Relaxed surfaces of Rb2Sn2O3 (I213)

Miller indices refer to the conventional cell with roughly a = 8.6 Å. A slab's termination, or an adsorbate's site, needn't be the most stable one. Unless it was free, the lattice is the bulk crystal's, which may come from another functional.

A (100) slab (18 O, 12 Rb and 12 Sn atoms), relaxed in r2SCAN with the first 14 atoms held:
42
Lattice="8.6633 0 0 0 8.6633 0 0 0 26.8659" pbc="T T F"
O 4.359 0 12.299
Rb 2.183 2.148 12.317
Rb 6.48 2.183 12.317
O 4.304 4.332 12.299
Rb 2.183 6.515 12.282
Rb 6.48 6.48 12.282
Sn 4.212 0.119 14.346
Sn 4.451 4.212 14.346
O 0 2.166 14.438
O 4.332 2.166 14.493
O 6.497 4.359 14.465
O 2.166 8.636 14.465
Sn 0.119 0.119 14.584
Sn 8.544 4.212 14.584
Rb 1.859 2.108 8.059
Rb 6.804 2.223 8.059
Rb 1.875 6.52 8.102
Rb 6.788 6.475 8.102
O 8.556 0.061 8.164
O 0.107 4.271 8.164
O 4.332 6.497 10.029
O 2.19 0.043 10.106
O 6.473 4.288 10.106
Sn 8.565 4.423 10.149
Sn 0.099 8.572 10.149
Sn 4.446 4.451 10.247
Sn 4.217 8.544 10.247
O 0 6.497 10.265
O 8.583 0.06 16.624
O 0.08 4.272 16.624
Rb 2.183 6.516 16.619
Rb 6.48 6.479 16.619
Rb 2.126 2.081 16.685
Rb 6.538 2.251 16.685
O 6.504 4.459 18.598
O 2.16 8.536 18.598
Sn 8.622 4.465 18.678
O 0 6.497 18.697
Sn 0.041 8.53 18.678
O 4.332 6.497 18.981
Sn 5.639 5.4 20.1
Sn 3.024 7.595 20.1

A (210) slab (36 O, 24 Rb and 24 Sn atoms), relaxed in r2SCAN with the first 36 atoms held:
84
Lattice="8.6633 0 0 0 19.3718 0 0 0 27.6297" pbc="T T F"
Sn 8.544 7.695 11.718
Sn 4.451 7.909 11.824
O 0 2.881 11.865
O 4.332 2.93 11.89
O 6.497 7.736 11.902
Sn 0.119 17.275 11.931
O 2.166 17.447 11.853
Sn 4.212 17.488 12.038
O 4.359 0 12.846
Rb 6.515 4.835 12.823
O 4.304 9.686 12.846
Rb 2.148 14.552 12.838
Rb 2.148 4.819 12.854
Rb 6.515 14.537 12.87
Sn 4.212 1.884 13.655
O 2.166 1.925 13.839
Sn 0.119 2.097 13.762
O 6.497 11.635 13.79
O 4.332 16.441 13.803
O 0 16.491 13.827
Sn 4.451 11.463 13.868
Sn 8.544 11.676 13.975
O 8.636 3.874 14.783
Rb 2.183 8.725 14.807
Rb 6.48 8.741 14.776
O 0.028 13.56 14.783
Rb 2.183 18.395 14.76
Rb 6.48 18.38 14.791
Sn 8.544 15.444 15.592
O 2.166 5.824 15.727
O 0 10.63 15.74
Sn 4.451 15.657 15.699
Sn 0.119 5.652 15.805
O 4.332 10.679 15.764
O 6.497 15.485 15.777
Sn 4.212 5.865 15.912
Sn 4.643 0.79 7.498
Sn 4.152 9.812 8.141
O 1.91 14.42 8.394
O 4.654 18.449 8.398
Rb 2.296 17.061 8.839
O 3.725 11.54 8.923
Rb 6.266 16.383 9.01
Rb 1.965 6.83 9.052
Rb 6.612 6.855 9.07
O 4.392 1.891 9.159
Sn 3.468 13.551 9.42
Sn 0.354 13.847 9.623
O 4.398 8.738 9.822
Sn 4.45 3.762 9.989
O 6.459 4.038 10.05
O 0.014 8.646 9.99
Sn 8.496 3.9 10.08
O 1.935 13.076 10.69
O 8.659 15.587 10.748
Rb 6.622 10.61 10.845
Rb 2.252 1.04 10.92
Rb 6.385 0.972 10.918
O 0.086 5.786 10.864
Rb 2.024 10.446 11.027
Rb 6.356 3.114 16.603
Rb 6.584 12.52 16.71
Rb 2.053 12.588 16.711
Rb 2.291 2.95 16.785
O 4.418 7.774 16.765
O 6.267 0.484 16.939
O 4.328 17.345 16.882
Sn 4.165 9.66 17.55
O 4.346 4.914 17.64
O 2.127 9.522 17.58
Sn 0.119 9.799 17.64
O 0.066 4.822 17.807
Sn 4.685 19.085 18.007
Sn 7.8 0.009 18.209
O 0.061 11.669 18.471
Rb 2.28 6.706 18.559
Rb 6.297 6.73 18.578
Rb 1.935 16.549 18.62
O 8.057 2.021 18.706
Rb 6.628 15.871 18.79
O 0.323 14.483 19.231
O 6.242 18.512 19.236
Sn 8.484 3.749 19.489
Sn 0.312 12.77 20.131

A (110) slab (24 O, 16 Rb and 16 Sn atoms), relaxed in r2SCAN with the first 22 atoms held:
56
Lattice="7.5027 0 0 -2.5009 14.1471 0 0 0 28.1518" pbc="T T F"
Sn -0.069 5.402 12.376
Sn 2.432 12.476 12.376
Sn 2.707 1.768 12.544
Rb 6.222 1.768 12.544
Rb 3.761 5.291 12.52
Rb 1.22 8.842 12.544
Sn 5.208 8.842 12.544
Rb -1.24 12.364 12.52
O 6.236 7.062 12.564
O 1.235 14.136 12.564
O 3.735 2.675 14.076
O -1.266 9.749 14.076
Rb 3.761 0.029 15.607
O 6.268 1.78 15.588
Sn 4.933 3.342 15.607
Rb 1.261 3.522 15.632
Rb -1.24 7.102 15.607
O 1.266 8.853 15.588
Sn -0.069 10.416 15.607
Rb 3.761 10.596 15.632
Sn 7.434 0.097 15.776
Sn 2.432 7.171 15.776
O 3.601 13.262 8.297
Rb 3.701 10.843 9.204
Rb 1.273 14.056 9.339
Rb 1.247 3.406 9.543
Rb -1.204 7.172 9.525
Sn 4.917 13.978 9.521
Sn 4.937 3.675 9.643
O 3.85 5.49 9.635
Sn 2.555 6.976 9.612
Sn -0.096 10.738 9.638
O -1.231 12.387 9.678
O 1.23 6.221 10.904
O 3.719 2.75 10.996
O 6.341 4.42 10.968
O -1.244 9.614 10.999
O 1.351 11.418 10.953
O 3.859 13.383 11.269
O 3.642 13.202 16.92
O -1.187 9.624 17.141
O 1.234 0.914 17.202
O 3.724 2.792 17.166
O 3.789 7.765 17.153
O 1.182 6.251 17.251
Sn 2.427 1.89 18.518
Sn 0.012 5.176 18.458
Sn 4.933 8.928 18.505
O 3.695 10.498 18.457
O 1.195 3.619 18.604
Rb 3.674 5.301 18.647
Rb 1.269 9.012 18.611
Sn 2.722 12.365 18.668
Rb 6.266 1.56 18.857
Rb -1.337 12.438 18.892
O 3.894 13.308 19.881

A (301) slab (48 O, 32 Rb and 32 Sn atoms), relaxed in r2SCAN with the first 38 atoms held:
112
Lattice="14.3665 0 0 -5.2242 16.5203 0 0 0 26.8583" pbc="T T F"
Sn 1.414 4.865 11.525
Sn -1.198 13.125 11.525
O 3.273 5.578 12.033
O 0.661 13.838 12.033
O 4.563 1.443 12.086
O 11.11 3.484 12.059
O 1.951 9.703 12.086
O 8.498 11.744 12.059
Sn 6.494 1.929 12.594
Sn 3.882 10.189 12.594
O 7.208 0.008 12.753
Rb -0.648 2.085 12.767
Rb 12.392 6.172 12.755
Sn 5.045 6.263 12.82
O 4.596 8.268 12.753
Rb -3.26 10.345 12.767
Rb 9.779 14.432 12.755
Sn 2.432 14.523 12.82
O 0.645 4.776 13.429
O -1.967 13.036 13.429
Sn 10.556 3.463 14.039
Sn 7.944 11.723 14.039
Rb 3.249 3.317 14.092
O 9.77 5.361 14.105
Rb 1.986 7.424 14.103
Rb 0.637 11.578 14.092
O 7.158 13.621 14.105
Rb -0.627 15.684 14.103
Sn 9.25 7.343 14.265
Sn 6.638 15.603 14.265
O 12.399 3.921 14.825
O 4.579 5.962 14.799
O 11.11 8.056 14.773
O 9.787 12.181 14.825
O 1.967 14.222 14.799
O 8.498 16.316 14.773
Sn -0.036 4.407 15.333
Sn -2.648 12.667 15.333
Sn 7.537 7.914 7.839
Sn 4.357 15.595 7.947
O 11.243 8.298 8.343
Rb -0.897 6.868 8.509
Rb -1.808 10.512 8.594
Rb 0.876 2.427 8.765
Sn 7.963 2.39 8.798
O 5.955 8.727 8.776
Sn 5.351 10.708 8.765
Rb -3.144 14.921 8.849
O 8.391 0.295 8.897
Sn 7.734 15.726 9.174
O 3.037 0.849 9.442
O 0.559 9.157 9.427
O 5.768 15.429 9.398
O 9.729 2.988 9.518
O 8.418 7.276 9.491
O 7.105 11.448 9.485
Rb 1.886 11.648 9.936
Rb 4.529 3.496 10.027
Sn 10.424 7.692 10.003
Rb 3.224 7.987 9.966
Rb 0.573 16.213 10.043
Sn 11.533 3.753 10.052
O 11.214 5.749 10.08
Sn 8.904 12.049 10.072
O 8.506 14.186 10.127
O 4.457 10.571 10.635
O 7.041 2.314 10.659
O 1.911 2.878 11.344
Rb 8.529 5.022 11.305
Sn 0.063 9.192 11.347
O -0.71 11.174 11.308
Rb 9.762 0.833 11.399
Sn 2.665 0.933 11.403
Rb 7.124 9.058 11.39
Rb 5.856 13.188 11.397
Rb 8.481 0.428 15.468
Sn 1.193 0.459 15.472
O 0.7 2.493 15.512
Rb 7.233 4.593 15.456
Sn -1.41 8.736 15.498
Rb 5.847 8.681 15.549
O -1.922 10.792 15.544
Rb 4.609 12.795 15.461
O 8.584 7.326 16.232
O 5.943 15.603 16.191
O 0.556 16.209 16.729
Sn 4.083 5.937 16.806
O 3.195 7.758 16.782
Sn 2.74 9.8 16.841
Sn 1.455 14.24 16.786
Rb 12.592 1.466 16.856
Rb 11.145 5.965 16.852
Rb 10.037 9.701 16.908
Rb 8.38 14.098 16.859
O 0.913 0.191 17.432
O 5.989 6.341 17.352
O -1.777 8.424 17.422
O 4.624 10.621 17.351
O 3.282 14.784 17.364
O 7.286 2.273 17.482
Sn 5.504 1.393 17.682
O 8.63 4.898 17.982
Rb -2.13 15.25 18.02
Rb 1.806 2.728 18.091
Sn 7.785 6.87 18.077
O 5.792 13.232 18.06
Sn 5.133 15.191 18.078
Rb -0.633 10.887 18.257
Rb 0.732 7.393 18.357
O 1.728 9.85 18.506
Sn 8.318 3.239 18.946
Sn 4.964 11.648 19.002

A (100) slab (36 O, 24 Rb and 24 Sn atoms), relaxed in r2SCAN:
84
Lattice="8.6633 0 0 0 17.3266 0 0 0 29.1333" pbc="T T F"
Sn 5.239 3.44 7.135
Sn 0.197 0.241 8.187
Sn 4.202 0.033 8.329
Sn 8.599 4.237 8.309
O 4.566 2.014 8.386
O 6.483 4.299 8.391
O 2.268 0.066 8.548
O 0.034 2.233 8.536
O 8.459 17.066 10.147
Rb 6.678 14.867 10.169
Rb 1.884 14.952 10.216
O 0.108 4.588 10.339
Rb 6.641 6.588 10.344
Rb 1.822 10.736 10.306
Rb 6.736 10.807 10.289
Rb 6.593 2.243 10.44
Rb 2.166 2.277 10.373
Rb 1.939 6.75 10.395
O 0.012 12.791 10.42
O 8.541 8.761 10.577
O 4.236 15.04 12.223
Sn 0.025 17.136 12.193
Sn 4.112 17.071 12.333
O 2.082 17.277 12.313
Sn 8.564 4.515 12.394
O 4.324 6.6 12.442
O 6.402 12.86 12.39
Sn 8.493 13.019 12.391
O 8.564 15.109 12.425
O 6.506 4.423 12.468
Sn 4.46 4.556 12.537
O 2.175 8.789 12.524
Sn 4.375 13.007 12.51
Sn 0.077 8.606 12.55
O 0.057 6.524 12.661
Sn 4.199 8.637 12.695
Rb 2.089 15.124 14.447
Rb 6.426 15.106 14.445
O 4.359 17.304 14.37
Rb 2.188 2.096 14.462
Rb 6.465 2.144 14.487
O 4.259 4.332 14.567
Rb 6.465 6.52 14.646
O 4.207 12.995 14.567
Rb 2.188 6.567 14.672
Rb 2.089 10.866 14.686
Rb 6.426 10.884 14.689
O 4.359 8.686 14.764
Sn 4.199 0.026 16.438
O 0.057 2.139 16.472
Sn 0.077 0.058 16.583
Sn 4.46 4.108 16.596
Sn 4.375 12.983 16.623
O 2.175 17.201 16.609
O 4.324 2.063 16.692
Sn 8.564 4.148 16.739
O 6.506 4.241 16.666
O 8.564 10.881 16.709
Sn 8.493 12.971 16.743
O 6.402 13.13 16.743
O 2.082 8.713 16.82
Sn 4.112 8.919 16.801
Sn 0.025 8.854 16.941
O 4.236 10.95 16.911
O 8.541 17.229 18.556
Rb 1.939 1.914 18.738
Rb 6.593 6.42 18.693
O 0.012 13.199 18.713
Rb 6.641 2.076 18.789
O 0.108 4.076 18.794
Rb 2.166 6.387 18.76
Rb 6.736 15.183 18.844
Rb 1.822 15.254 18.828
Rb 1.884 11.038 18.918
O 8.459 8.924 18.987
Rb 6.678 11.123 18.965
O 0.034 6.431 20.597
O 2.268 8.597 20.585
O 6.483 4.365 20.742
O 4.566 6.649 20.747
Sn 8.599 4.427 20.824
Sn 4.202 8.631 20.804
Sn 0.197 8.422 20.947
Sn 5.239 5.224 21.998
